Relaxed structures: amorphous SiO2/HfO2 with an oxide layer of 50% Al and 50% Be

Each slab has the added oxide between SiO2 below and HfO2 above. Learned potentials melted, quenched and relaxed it. DFT then relaxed only its middle, for up to 12 steps.

A slab (Al4Be4Hf24O106Si24), relaxed in r2SCAN:
162
Lattice="10.5 0 0 0 10.5 0 0 0 28" pbc="T T F"
O 3.003 5.303 5.187
O 2.218 7.992 5.221
O 0.328 6.162 5.42
O 0.389 10.054 5.457
O 3.948 2.685 5.741
Si 1.937 6.441 5.725
O 3.007 0.001 5.75
O 8.006 0.011 5.878
O 9.13 8.247 5.947
Si 4.059 4.326 6.033
O 5.602 4.932 5.967
Si 1.809 9.397 5.983
O 8.254 5.712 6.185
Si 9.46 9.825 6.241
Si 9.542 6.713 6.298
Si 3.913 1.186 6.46
O 5.473 0.71 6.616
Si 6.841 5.403 6.965
Si 6.946 0.243 7.122
O 2.064 6.485 7.351
O 3.537 4.511 7.514
O 1.465 8.93 7.546
O 9.767 10.467 7.731
O 6.519 6.773 7.788
O 10.076 6.903 7.825
O 3.166 1.264 7.905
O 7.048 4.171 8.02
O 6.835 9.361 7.992
O 7.665 1.368 8.073
Si 1.074 7.456 8.186
Si 9.141 1.09 8.747
Si 6.793 7.977 8.847
O 10.055 2.446 8.983
O 1.519 4.028 9.003
Si 3.074 4.398 9.005
Si 3.406 1.633 9.489
O 4.013 3.19 9.593
Si 6.567 3.825 9.559
O 3.302 5.728 9.828
O 1.028 7.224 9.76
O 8.146 8.236 9.798
Si 0.78 2.919 9.913
O 5.709 7.923 10.042
O 9.147 0.29 10.137
O 4.474 0.721 10.224
O 1.907 1.744 10.167
O 6.685 2.443 10.269
O 6.298 5.105 10.394
O 3.251 8.168 10.371
Si 2.363 6.846 10.534
Si 8.411 9.514 10.843
Al 5.951 1.034 11.161
O 0.234 3.69 11.208
Si 4.63 8.184 11.19
O 7.01 10.147 11.34
Be 6.241 5.979 11.632
O 2.103 6.291 12.019
O 4.722 6.684 12.062
O 9.413 9.085 12.075
O 1.652 9.202 12.171
O 4.444 9.343 12.261
Be 2.984 9.816 12.454
O 7.37 6.349 12.552
O 5.481 1.533 12.789
Si 10.478 3.461 12.796
O 9.161 2.552 12.962
Si 3.347 6.273 13.041
Si 0.27 9.368 12.951
O 1.387 2.746 13.275
O 0.308 0.428 13.458
O 3.01 0.659 13.48
O 10.347 4.755 13.753
O 3.48 4.895 13.826
Si 4.561 1.105 13.995
Si 1.518 1.333 13.998
O 3.207 7.518 14.046
Si 7.075 6.429 14.111
Be 8.745 2.032 14.284
O 6.343 7.891 14.446
O 0.253 8.564 14.367
O 6.064 5.237 14.487
O 5.073 10.276 14.845
O 8.308 0.706 14.985
O 4.504 2.261 15.16
Al 9.457 4.678 15.21
O 8.329 6.09 15.174
Hf 7.059 9.687 15.295
Hf 4.558 4.497 15.434
Hf 4.31 8.28 15.419
O 8.948 3.002 15.541
O 1.538 1.397 15.568
Al 10.232 8.928 15.933
O 8.498 8.519 15.963
O 4.356 6.477 16.385
O 3.093 9.089 16.74
O 6.059 3.579 16.766
O 5.998 8.731 16.84
O 9.923 5.148 16.895
Hf 8.866 1.555 16.986
Be 1.608 1.725 17.014
O 3.381 3.808 17.005
O 10.082 10.377 16.989
O 6.792 0.655 17.064
Hf 8.634 6.802 17.233
Hf 4.973 1.877 17.26
O 10.481 7.894 17.411
O 6.722 6.134 17.59
O 3.005 1.299 17.739
O 0.307 2.401 17.704
Al 5.163 6.923 17.915
O 8.295 3.03 18.322
Hf 6.713 4.297 18.531
Hf 3.256 9.819 18.524
Hf 10.142 4.099 18.61
Hf 6.613 9.603 18.588
O 8.199 8.287 18.658
Hf 9.999 9.363 18.78
Hf 3.306 3.957 18.909
O 4.838 8.373 18.911
O 8.484 0.293 19.048
O 4.999 0.407 18.978
O 5.103 2.997 18.965
O 4.703 5.526 19.024
O 1.46 4.845 19.109
O 8.577 5.472 19.076
O 1.383 10.09 19.169
O 3.167 2.033 20.722
O 6.664 2.034 20.719
O 10.165 2.035 20.719
O 3.167 7.281 20.706
O 6.671 7.284 20.705
O 10.174 7.281 20.703
O 3.171 4.751 20.905
O 6.669 4.754 20.898
O 10.169 4.753 20.903
O 3.169 10.006 20.91
O 6.668 10.008 20.913
O 10.17 10.008 20.907
Hf 1.419 0.622 21.201
Hf 4.918 0.623 21.206
Hf 8.419 0.623 21.202
Hf 1.421 5.869 21.186
Hf 4.919 5.87 21.184
Hf 8.419 5.872 21.184
Hf 3.169 3.286 22.304
Hf 6.668 3.289 22.299
Hf 10.167 3.287 22.301
Hf 3.168 8.53 22.294
Hf 6.67 8.532 22.295
Hf 10.171 8.53 22.291
O 1.414 1.988 22.676
O 4.92 1.991 22.679
O 8.417 1.993 22.675
O 1.419 4.431 22.719
O 4.92 4.435 22.719
O 8.416 4.437 22.718
O 1.419 7.232 22.661
O 4.922 7.238 22.657
O 8.422 7.239 22.657
O 1.419 9.675 22.723
O 4.915 9.678 22.728
O 8.422 9.679 22.724

A slab (Al4Be4Hf24O106Si24), relaxed in r2SCAN:
162
Lattice="10.5 0 0 0 10.5 0 0 0 28" pbc="T T F"
O 2.867 2.865 5.336
O 5.545 3.432 5.303
O 0.218 3.483 5.298
O 0.972 0.906 5.434
O 7.656 1.917 5.372
O 0.403 8.743 5.492
O 8.999 10.304 5.491
O 10.279 6.094 5.609
O 8.203 4.44 5.707
Si 1.363 2.436 5.825
Si 7.058 3.302 5.92
O 2.228 7.192 6.021
Si 0.024 10.211 6.013
Si 9.795 4.607 6.059
Si 7.805 0.562 6.236
Si 4.264 2.882 6.182
Si 0.621 7.326 6.232
O 6.435 10.212 6.232
O 4.045 9.175 6.481
O 4.459 1.349 6.711
Si 3.308 7.849 7.03
Si 5.028 10.358 7.014
O 4.31 6.599 7.32
O 1.403 2.57 7.446
O 4.238 3.925 7.44
O 6.815 3.069 7.49
O 10.083 4.404 7.67
O 0.079 10.281 7.65
O 8.265 0.832 7.781
O 0.199 7.421 7.816
O 2.075 5.135 7.851
Si 3.682 5.298 8.073
Si 1.043 3.939 8.246
O 2.537 8.238 8.419
O 5.268 10.115 8.594
Si 9.358 0.05 8.702
Si 7.03 3.305 9.063
Si 1.122 7.862 9.109
O 8.662 9.158 9.188
O 6.809 4.89 9.421
O 4.006 5.574 9.618
O 6.041 2.238 9.715
O 1.084 3.529 9.798
O 8.442 3.062 9.87
O 3.557 2.694 10
O 9.825 0.753 10.088
O 0.732 9.118 10.062
Si 5.09 9.569 10.103
O 1.223 6.677 10.211
O 4.21 8.223 10.335
O 1.819 0.957 10.487
O 8.139 6.994 10.543
Si 2.089 2.538 10.606
Si 8.027 8.637 10.588
O 6.511 9.113 10.645
Si 4.814 1.975 10.722
Si 7.13 5.761 10.742
Si 4.3 6.659 10.787
Si 0.587 0.011 10.85
O 4.585 0.365 10.922
O 5.77 6.317 11.358
Si 8.511 3.116 11.483
Si 1.616 6.603 11.807
O 7.819 4.688 11.891
O 3.222 6.399 11.935
O 8.637 9.239 11.926
O 5.055 2.628 12.143
O 9.971 3.175 12.085
O 2.029 2.93 12.171
O 7.664 2.067 12.318
O 0.918 5.3 12.409
O 0.444 10.446 12.488
O 1.219 7.889 12.652
Si 0.807 3.765 12.807
Be 6.249 2.168 12.873
Al 9.357 10.035 13.237
Al 7.914 5.185 13.7
O 6.5 6.072 14.047
O 9.363 6.066 13.959
Hf 1.509 9.158 14.138
O 3.444 9.166 14.092
O 6.114 1.887 14.377
O 0.695 3.516 14.38
O 9.177 0.833 14.458
O 9.775 8.879 14.467
O 8.319 3.847 14.852
Be 4.753 2.149 15.117
Be 10.488 1.168 15.365
Hf 7.798 1.97 15.383
Al 4.383 9.7 15.405
O 1.273 0.358 15.511
Hf 9.707 7.163 15.459
O 4.239 3.454 15.629
Al 10.022 3.939 15.552
O 1.262 7.718 15.596
O 4.166 0.888 15.718
Hf 6.026 6.865 15.717
O 4.008 6.548 16.019
O 5.787 8.896 16.104
O 9.846 2.306 16.375
O 7.952 6.886 16.44
O 10.255 5.368 16.513
O 3.441 9.297 16.909
Hf 3.995 4.686 17.021
O 6.89 1.693 17.068
O 5.96 5.367 17.087
Hf 2.728 0.848 17.24
Hf 2.564 7.49 17.155
O 1.882 2.54 17.59
O 2.249 5.522 17.729
Hf 5.155 9.07 18.319
Hf 0.072 1.967 18.421
Hf 7.422 6.062 18.441
O 1.06 7.81 18.442
O 1.318 0.089 18.466
Hf 0.348 5.691 18.458
O 6.585 7.781 18.626
O 4.36 0.497 18.735
Hf 6.15 2.617 18.656
O 4.463 3.68 18.709
O 9.236 6.873 18.805
O 3.923 7.638 18.816
O 9.271 0.621 18.94
O 9.986 3.907 18.866
O 7.33 4.051 18.926
Be 0.824 9.233 19.041
O 0.206 2.192 20.514
O 5.455 2.191 20.512
O 0.207 5.692 20.515
O 5.457 5.693 20.515
O 0.207 9.191 20.514
O 5.457 9.191 20.515
O 2.928 2.189 20.709
O 8.178 2.189 20.708
O 2.928 5.688 20.709
O 8.179 5.688 20.71
O 2.929 9.187 20.71
O 8.178 9.188 20.71
Hf 4.042 0.438 20.997
Hf 9.292 0.438 20.997
Hf 4.042 3.938 20.997
Hf 9.294 3.938 20.998
Hf 4.043 7.438 20.999
Hf 9.293 7.439 20.998
Hf 1.456 2.187 22.098
Hf 6.705 2.187 22.098
Hf 1.456 5.687 22.1
Hf 6.707 5.687 22.099
Hf 1.457 9.185 22.099
Hf 6.706 9.186 22.098
O 0.161 0.44 22.471
O 2.602 0.436 22.52
O 5.41 0.442 22.471
O 7.852 0.436 22.52
O 0.16 3.941 22.472
O 2.602 3.937 22.523
O 5.411 3.941 22.47
O 7.852 3.937 22.522
O 0.16 7.442 22.474
O 2.601 7.434 22.522
O 5.41 7.441 22.473
O 7.851 7.436 22.522

A slab (Al4Be4Hf24O106Si24), relaxed in r2SCAN:
162
Lattice="10.5 0 0 0 10.5 0 0 0 28" pbc="T T F"
O 1.528 5.65 5.331
O 10.086 7.745 5.43
O 2.357 2.89 5.532
O 7.409 8.107 5.519
O 4.692 8.739 5.472
O 2.846 0.21 5.579
O 0.362 1.265 5.606
O 3.949 4.829 5.956
Si 0.961 7.053 6.012
O 2.122 8.178 5.951
O 8.904 10.155 6
Si 1.901 1.433 6.094
Si 2.369 4.428 6.086
O 8.444 2.309 6.231
O 6.804 4.389 6.244
Si 8.849 8.543 6.151
Si 3.306 9.261 6.178
Si 5.981 8.136 6.282
Si 9.491 1.085 6.451
Si 5.364 5.053 6.725
O 5.612 6.641 6.765
Si 8.04 3.655 7.055
O 9.398 4.539 7.307
O 1.598 4.3 7.541
O 0.579 6.617 7.529
O 6.166 9.104 7.59
O 1.927 1.31 7.727
O 8.875 8.168 7.726
O 3.611 9.394 7.778
O 9.86 1.13 8.039
Si 0.256 5.11 8.045
O 5.057 4.369 8.156
O 7.438 3.297 8.532
Si 4.966 9.235 8.669
Si 0.757 1.27 8.843
Si 6.087 3.824 9.297
Si 8.728 8.325 9.308
O 5.032 0.097 9.547
O 0.758 2.733 9.459
O 0.145 5.073 9.74
O 7.552 7.281 9.703
O 4.851 8.043 9.769
O 10.104 7.647 9.899
O 8.537 9.799 9.861
O 0.992 0.157 9.961
O 5.23 2.688 10.002
O 6.561 4.944 10.371
Si 5.424 1.224 10.65
Si 1.005 3.687 10.661
Si 10.243 6.378 10.822
O 2.43 4.384 10.867
Si 7.289 6.265 10.927
O 2.695 8.969 10.879
O 6.964 1.071 10.965
Si 4.022 8.115 11.179
Si 8.181 0.053 11.309
Si 1.458 9.921 11.343
O 8.843 5.899 11.476
O 3.604 6.589 11.551
O 9.378 0.997 11.775
O 0.976 6.307 11.83
O 4.49 1.236 11.97
O 0.372 3.184 12.006
Si 2.456 5.59 11.995
O 6.485 6.969 12.101
O 0.363 9.045 12.101
O 7.669 9.421 12.3
O 2.047 0.531 12.385
O 4.827 8.766 12.448
Be 6.531 8.529 12.707
Al 9.532 2.392 12.828
Si 3.396 1.028 13.126
O 7.901 2.806 13.295
O 2.503 4.929 13.453
Be 9.037 5.7 13.632
Be 6.302 6.571 13.69
Al 0.421 8.317 13.685
O 9.866 4.454 13.803
O 5.533 3.775 13.937
O 7.48 5.483 13.864
O 9.662 7.082 14.01
O 2.976 2.294 14.111
O 2.129 8.077 14.063
O 0.058 1.788 14.247
Si 7.132 3.873 14.209
O 4.748 6.485 14.189
O 3.936 0.035 14.323
O 6.714 8.075 14.328
Hf 3.971 8.41 14.423
Hf 0.917 3.629 14.493
O 10.044 9.387 14.837
Hf 4.111 4.683 14.909
Al 0.151 0.435 15.383
Hf 8.426 8.056 15.356
O 7.421 3.838 15.804
O 2.325 4.166 15.834
O 1.796 0.179 16.106
Hf 3.466 1.455 16.058
O 10.318 3.854 16.384
O 4.27 8.303 16.428
O 4.602 3.099 16.45
O 4.744 5.617 16.682
O 8.272 6.609 16.814
O 4.87 0.439 16.914
O 10.012 0.952 16.894
Be 5.015 7.065 17.013
O 8.186 9.249 16.963
Hf 8.475 4.272 17.398
O 1.595 6.211 17.517
Hf 1.432 4.253 17.634
O 2.184 2.18 17.693
Hf 1.265 0.478 18.139
O 8.113 2.482 18.053
Hf 4.922 4.197 18.058
O 5.883 7.598 18.145
Hf 4.815 9.436 18.119
Hf 8.41 0.596 18.162
Hf 7.948 7.822 18.459
O 6.724 4.709 18.677
O 2.925 9.886 18.741
O 3.136 4.475 18.83
O 10.163 4.916 18.762
Al 0.558 6.591 18.803
O 9.864 7.76 18.8
O 6.712 9.951 18.836
O 10.045 10.289 18.942
O 1.278 0.909 20.439
O 4.778 0.907 20.441
O 8.281 0.91 20.44
O 1.28 6.157 20.439
O 4.779 6.157 20.436
O 8.279 6.16 20.438
O 1.283 3.631 20.635
O 4.781 3.631 20.636
O 8.281 3.632 20.634
O 1.285 8.882 20.637
O 4.782 8.881 20.636
O 8.281 8.883 20.635
Hf 3.032 4.746 20.923
Hf 6.531 4.746 20.922
Hf 10.032 4.746 20.921
Hf 3.034 9.996 20.926
Hf 6.532 9.996 20.925
Hf 10.033 9.996 20.923
Hf 1.282 2.159 22.024
Hf 4.782 2.161 22.025
Hf 8.282 2.161 22.024
Hf 1.283 7.409 22.023
Hf 4.781 7.408 22.023
Hf 8.28 7.41 22.023
O 3.029 0.868 22.395
O 6.531 0.868 22.395
O 10.032 0.864 22.396
O 6.532 3.308 22.45
O 10.032 3.305 22.446
O 3.033 6.117 22.393
O 6.53 6.116 22.393
O 10.03 6.114 22.393
O 10.032 8.554 22.446
O 3.032 3.309 22.453
O 3.032 8.558 22.455
O 6.531 8.557 22.451

A slab (Al4Be4Hf24O106Si24), relaxed in r2SCAN:
162
Lattice="10.5 0 0 0 10.5 0 0 0 28" pbc="T T F"
O 2.196 9.582 5.121
O 3.457 1.497 5.26
O 4.907 9.695 5.279
O 2.229 6.995 5.406
O 3.56 4.339 5.503
O 10.252 8.343 5.636
Si 3.481 10.419 5.691
Si 1.383 8.343 5.84
O 7.583 8.795 5.891
Si 3.714 2.834 6.19
Si 2.72 5.62 6.17
O 10.402 2.577 6.401
Si 6.082 9.27 6.356
O 9.355 0.16 6.476
O 1.267 4.969 6.49
Si 9.071 9.065 6.547
O 5.261 2.635 6.71
O 6.335 0.138 7.171
Si 0.986 3.529 7.164
O 5.471 8.047 7.22
Si 9.438 1.567 7.257
O 2.467 2.821 7.287
O 3.37 10.364 7.331
O 7.912 2.169 7.409
O 3.667 6.087 7.416
O 1.453 8.596 7.446
Si 6.341 1.71 7.526
O 9.073 8.654 8.135
Si 4.519 7.212 8.228
Si 2.511 9.425 8.349
O 0.241 3.894 8.538
O 10.253 1.353 8.65
O 9.43 6.233 8.876
O 3.45 8.221 8.939
O 5.92 1.923 9.068
O 5.484 6.374 9.223
Si 9.069 7.702 9.419
O 1.688 10.239 9.477
Si 9.979 4.837 9.592
Si 0.591 0.883 9.909
O 8.693 3.94 10.05
O 7.559 7.807 10.027
O 1.467 2.112 10.464
Si 6.399 6.771 10.493
Si 5.611 2.077 10.638
O 10.161 8.132 10.557
O 4.064 2.612 10.776
O 0.33 5.143 10.896
O 9.947 0.482 11.013
O 6.54 3.201 11.345
O 7.204 5.665 11.326
O 5.849 0.746 11.429
Si 7.804 4.165 11.369
Si 2.637 2.565 11.47
O 5.267 7.288 11.535
Si 0.301 8.279 12.036
O 1.492 9.386 12.122
O 4.072 9.468 12.217
O 2.19 3.832 12.328
O 6.817 9.095 12.418
Al 0.992 5.166 12.496
Be 6.597 0.201 12.597
Si 9.578 0.414 12.591
O 2.643 1.276 12.619
Si 5.301 8.493 12.574
O 8.705 4.044 12.722
O 0.767 6.937 12.737
O 9.557 9.184 12.849
Si 2.752 10.103 12.831
O 8.08 0.802 13.115
Be 8.061 8.733 13.273
O 0.141 1.23 13.427
Be 1.527 1.694 13.738
O 5.099 8.013 14.12
O 5.901 0.186 14.184
O 0.771 4.787 14.278
Al 8.516 3.763 14.381
O 2.667 10.068 14.435
Be 7.062 1.182 14.509
O 5.123 4.912 14.593
O 7.707 8.208 14.634
O 6.972 2.805 14.659
Al 4.648 6.535 15.008
O 1.842 2.353 15.123
O 2.967 6.63 15.279
Si 0.848 3.613 15.369
Si 6.191 4.079 15.414
O 7.62 5 15.363
O 9.767 3.073 15.458
O 10.021 6.93 15.526
Hf 6.256 9.287 15.622
O 7.532 0.539 15.927
O 0.214 0.434 16.122
Hf 1.3 6.575 16.2
Hf 8.22 6.877 16.169
Hf 2.025 0.018 16.251
O 5.771 7.013 16.359
Hf 9.107 1.388 16.721
O 1.496 8.612 16.743
O 1.168 4.403 16.791
O 5.645 3.608 16.872
O 7.724 8.629 17.131
O 4.794 9.329 17.139
O 7.966 2.852 17.593
O 8.715 5.944 17.857
Al 6.348 2.083 18.007
O 3.651 5.737 18.114
O 2.419 0.031 18.243
O 4.556 1.804 18.206
O 1.13 6.618 18.315
Hf 5.037 7.208 18.262
O 9.279 0.522 18.421
O 6.56 0.448 18.667
Hf 4.592 4.112 18.733
Hf 1.325 8.706 18.747
Hf 4.519 10.367 18.841
Hf 8.037 4.477 18.872
Hf 1.193 4.679 18.88
O 6.141 5.643 18.859
Hf 8.094 9.538 18.878
O 9.969 3.764 19.297
O 3.242 8.341 19.331
O 6.373 3.202 19.437
O 2.744 3.504 19.362
O 6.203 8.5 19.395
O 9.889 8.541 19.373
O 1.141 4.537 21.015
O 4.64 4.536 21.016
O 8.143 4.538 21.015
O 1.141 9.786 20.997
O 4.638 9.784 20.996
O 8.14 9.785 20.998
O 1.143 2.014 21.206
O 4.646 2.012 21.205
O 8.145 2.014 21.207
O 1.141 7.259 21.198
O 4.643 7.26 21.199
O 8.142 7.259 21.198
Hf 2.894 3.128 21.501
Hf 6.394 3.128 21.502
Hf 9.893 3.13 21.501
Hf 2.892 8.377 21.481
Hf 6.393 8.376 21.481
Hf 9.893 8.375 21.481
Hf 1.143 0.539 22.584
Hf 4.644 0.538 22.584
Hf 8.144 0.539 22.586
Hf 1.142 5.795 22.594
Hf 4.642 5.796 22.595
Hf 8.142 5.796 22.596
O 9.895 9.749 22.949
O 2.894 9.751 22.949
O 6.391 9.751 22.948
O 2.894 1.689 23.021
O 6.395 1.689 23.023
O 9.893 1.688 23.023
O 2.89 4.504 22.97
O 6.392 4.504 22.97
O 9.891 4.504 22.97
O 2.891 6.945 23.015
O 6.392 6.946 23.017
O 9.892 6.945 23.016

A slab (Al4Be4Hf24O106Si24), relaxed in r2SCAN:
162
Lattice="10.5 0 0 0 10.5 0 0 0 28" pbc="T T F"
O 2.8 1.732 5.216
O 3.78 4.45 5.31
O 2.109 9.531 5.449
O 5.702 6.305 5.564
O 2.849 6.98 5.641
Si 3.501 2.99 5.999
Si 4.111 5.93 5.96
O 8.087 7.658 6.035
Si 2.239 0.499 6.147
O 0.204 7.961 6.347
Si 1.842 8.138 6.29
O 8.111 5.045 6.437
Si 7.133 6.383 6.437
O 4.866 2.257 6.489
O 0.777 1.049 6.574
O 9.102 10.183 6.552
Si 9.228 8.556 6.804
O 8.94 2.442 6.862
Si 9.775 1.052 7.161
O 2.535 3.349 7.263
O 3.264 0.193 7.428
Si 8.142 3.76 7.462
O 4.159 5.885 7.584
O 6.579 3.515 7.74
O 2.259 8.384 7.859
Si 5.511 2.351 7.963
O 6.653 6.576 7.979
O 4.837 8.443 7.993
Si 3.508 9.333 8.322
Si 5.133 6.892 8.427
O 8.918 8.432 8.395
O 6.283 1.079 8.609
O 9.939 0.973 8.781
Si 2.794 3.078 8.832
O 4.367 2.756 9.032
O 8.663 4.085 8.973
O 1.816 1.944 9.386
O 2.533 4.374 9.807
Si 8.412 8.588 9.935
O 3.556 9.537 9.926
Si 0.514 1.154 9.99
O 4.984 6.556 9.977
Si 6.889 0.916 10.119
O 7.686 10.033 10.105
O 7.392 7.412 10.368
O 1.135 10.196 10.358
O 7.663 2.275 10.545
Si 8.095 3.832 10.451
O 6.825 4.803 10.752
Si 6.324 6.342 10.901
O 9.546 8.493 11.086
Si 2.475 9.779 11.121
O 5.703 0.858 11.229
O 10.408 1.775 11.29
Si 2.682 4.38 11.422
O 0.525 6.188 11.396
O 9.226 4.202 11.502
Be 1.815 6.894 11.525
O 3.895 3.411 11.873
O 2.088 8.393 11.935
O 3.043 5.925 11.951
O 3.069 0.329 12.216
O 1.355 3.918 12.212
Si 0.017 4.868 12.166
Hf 4.51 1.689 12.449
O 5.808 6.602 12.388
Be 9.889 1.296 12.636
Si 9.355 8.886 12.655
O 9.264 10.428 12.815
Al 4.305 6.434 13.157
O 8.049 8.072 13.235
O 0.059 8.256 13.64
O 10.044 5.201 13.678
Al 1.855 8.319 13.822
O 3.636 7.919 13.858
O 9.97 2.057 13.962
O 5.627 2.335 14.031
O 7.31 5.856 14.467
Si 7.304 7.489 14.54
O 4.392 5.352 14.574
O 1.67 6.734 14.88
Hf 10.128 6.587 14.957
O 5.914 8.106 14.995
O 2.181 9.645 15.006
Hf 6.359 4.294 15.111
Si 9.019 1.906 15.216
O 7.905 0.703 15.3
Al 6.304 1.302 15.326
O 8.006 3.224 15.342
Hf 4.15 8.793 15.597
O 4.997 0.143 15.717
Al 3.036 5.816 15.694
O 8.413 7.734 15.758
O 10.07 1.611 16.523
Hf 1.29 0.147 16.567
O 5.812 2.346 16.702
O 2.743 4.48 16.689
O 10.196 5.697 16.677
O 3.597 7.167 16.788
O 10.353 9.4 16.945
O 6.352 5.032 16.967
O 2.532 1.701 17.081
Be 8.136 8.403 17.154
O 3.075 9.6 17.433
Hf 4.324 1.02 17.508
O 6.677 8.447 17.723
Hf 6.211 3.501 18.425
Hf 2.548 3.631 18.399
Hf 6.345 6.548 18.419
O 9.032 7.989 18.39
Hf 9.711 1.807 18.547
Hf 10.117 6.251 18.489
O 8.003 2.716 18.591
Hf 2.945 7.947 18.644
Si 10.132 9.285 18.657
O 0.82 0.072 18.841
O 4.411 2.616 18.762
O 0.858 2.814 18.758
O 0.901 7.978 18.795
O 8.797 10.452 18.887
O 4.944 5.199 18.991
O 1.453 5.453 18.977
O 8.117 5.612 18.95
Be 5.873 9.083 18.999
O 5.073 10.428 18.966
O 4.855 7.803 19.183
O 2.993 3.96 20.567
O 6.493 3.958 20.569
O 9.992 3.961 20.571
O 2.993 9.208 20.568
O 6.492 9.209 20.569
O 9.991 9.21 20.567
O 2.993 1.236 20.764
O 6.493 1.236 20.766
O 9.992 1.237 20.765
O 2.993 6.486 20.766
O 6.494 6.485 20.765
O 9.994 6.488 20.762
Hf 1.242 0.124 21.05
Hf 4.743 0.123 21.052
Hf 8.242 0.125 21.052
Hf 1.242 5.374 21.053
Hf 4.743 5.374 21.053
Hf 8.243 5.373 21.053
Hf 2.993 2.709 22.151
Hf 6.493 2.711 22.153
Hf 9.993 2.709 22.153
Hf 2.993 7.96 22.153
Hf 6.494 7.958 22.152
Hf 9.993 7.959 22.151
O 1.246 4.004 22.525
O 4.739 4.004 22.526
O 8.24 4.005 22.527
O 1.241 9.254 22.523
O 4.742 9.254 22.526
O 8.242 9.254 22.525
O 1.242 1.563 22.576
O 4.743 1.563 22.577
O 8.243 1.565 22.578
O 1.242 6.813 22.578
O 4.744 6.813 22.577
O 8.245 6.813 22.578

A slab (Al4Be4Hf24O106Si24), relaxed in r2SCAN:
162
Lattice="10.5 0 0 0 10.5 0 0 0 28" pbc="T T F"
O 2.996 5.014 5.059
O 5.246 6.572 5.399
O 5.366 3.873 5.46
Si 4.455 5.193 5.762
O 0.257 4.085 6.023
O 7.318 8.254 5.994
Si 1.819 4.564 6.126
O 7.016 1.911 6.198
O 10.146 8.079 6.348
Si 5.887 7.631 6.484
O 3.101 0.407 6.58
O 2.465 3.141 6.647
Si 5.922 2.995 6.72
O 4.772 8.794 6.737
O 1.563 6.036 6.79
Si 8.675 8.676 6.832
O 8.685 10.321 6.881
Si 8.118 1.306 7.232
Si 0.922 7.451 7.229
O 2.119 8.527 7.166
Si 3.167 1.871 7.328
O 9.255 2.443 7.343
Si 3.418 9.474 7.313
O 4.248 5.209 7.419
O 4.739 2.2 7.476
Si 10.026 3.853 7.476
O 6.521 4.073 7.81
O 9.201 5.213 7.877
O 6.17 6.789 7.857
Si 5.619 5.339 8.33
O 8.483 7.932 8.257
O 7.323 1.287 8.647
O 0.644 3.569 8.63
O 0.328 7.123 8.722
O 2.486 1.594 8.783
Si 9.276 6.598 8.776
O 3.622 9.763 8.915
Si 3.022 0.464 9.803
O 5.483 5.262 9.922
Si 7.051 0.669 10.129
Si 0.461 3.699 10.229
O 8.838 6.384 10.288
O 6.069 9.939 10.366
O 1.717 10.443 10.644
O 9.393 3.88 10.671
O 1.345 4.958 10.713
O 8.533 0.344 10.79
O 3.939 1.204 10.91
O 6.441 1.877 11.048
O 0.994 2.431 11.058
O 6.15 7.484 11.216
Be 5.45 8.795 11.172
Si 5.938 5.936 11.344
Si 8.855 5.238 11.427
Si 1.281 1.04 11.73
Si 5.113 1.658 11.935
O 7.301 5.173 11.906
O 1.691 7.231 12.05
Si 1.18 5.714 12.14
O 4.084 8.802 12.247
Si 8.822 0.12 12.34
O 4.639 5.707 12.341
O 10.075 5.56 12.499
Be 3.026 7.727 12.511
O 10.428 0.549 12.594
O 4.872 2.993 12.777
O 8.861 9.063 12.793
O 2.263 1.016 13.017
O 5.272 0.473 13.139
O 2.2 4.927 13.218
O 7.962 0.971 13.398
Si 3.678 5.522 13.62
Al 4.174 9.692 13.762
O 3.239 7.058 14.079
Al 5.579 3.5 14.261
Si 8.969 8.569 14.342
Hf 1.084 0.202 14.387
O 7.313 3.864 14.417
O 8.749 7.027 14.522
O 2.634 9.497 14.722
Hf 6.653 0.42 14.82
O 4.568 4.873 14.825
O 0.073 8.929 14.886
O 5.199 9.5 15.221
O 8.006 9.502 15.235
O 5.495 2.108 15.372
Hf 1.889 7.675 15.55
O 0.924 1.547 15.681
Be 9.326 6.55 15.815
Si 7.886 3.953 15.876
O 0.51 6.343 16.047
O 8.823 5.157 16.443
O 8.598 2.72 16.679
O 3.424 7.087 16.808
O 6.514 4.075 16.884
O 6.539 0.445 16.992
O 3.87 3.845 17.221
O 6.097 7.375 17.166
O 9.112 7.552 17.164
O 9.549 0.149 17.313
Hf 5.075 5.618 17.33
Hf 0.049 1.984 17.37
Hf 5.152 2.126 17.412
Hf 5.231 9.291 17.357
O 0.666 3.878 17.47
O 1.305 8.565 17.497
O 3.957 0.475 17.592
Al 10.493 5.501 17.613
Al 10.079 8.98 17.587
O 1.682 1.83 18.542
Hf 7.93 0.435 18.599
Hf 2.44 3.854 18.632
Hf 7.68 7.355 18.609
Hf 7.857 3.88 18.658
O 1.415 5.793 18.708
Hf 2.611 7.419 18.67
Be 3.026 1.05 18.829
O 6.682 2.197 18.795
O 6.635 5.556 18.826
O 6.765 9.218 18.763
O 9.249 5.522 18.998
O 3.953 5.715 19.026
O 4.055 8.818 18.997
O 9.246 2.176 19.095
O 3.976 2.308 19.179
O 9.26 9.072 19.156
O 2.813 0.408 20.734
O 8.064 0.408 20.723
O 2.814 3.887 20.732
O 8.065 3.885 20.724
O 2.827 7.397 20.729
O 8.078 7.397 20.719
O 0.094 0.399 20.93
O 5.342 0.399 20.929
O 0.094 3.892 20.93
O 5.343 3.892 20.928
O 0.105 7.395 20.92
O 5.353 7.396 20.917
Hf 4.226 2.146 21.22
Hf 9.478 2.144 21.213
Hf 4.238 5.645 21.211
Hf 9.491 5.643 21.206
Hf 4.238 9.146 21.213
Hf 9.49 9.146 21.205
Hf 1.568 0.396 22.32
Hf 6.821 0.397 22.312
Hf 1.569 3.892 22.319
Hf 6.821 3.892 22.312
Hf 1.576 7.394 22.313
Hf 6.827 7.395 22.305
O 0.42 2.144 22.743
O 2.864 2.147 22.701
O 5.673 2.146 22.741
O 8.115 2.146 22.692
O 0.431 5.648 22.737
O 2.872 5.644 22.683
O 5.683 5.65 22.733
O 8.122 5.644 22.675
O 0.43 9.142 22.736
O 2.872 9.147 22.685
O 5.684 9.143 22.735
O 8.123 9.148 22.674
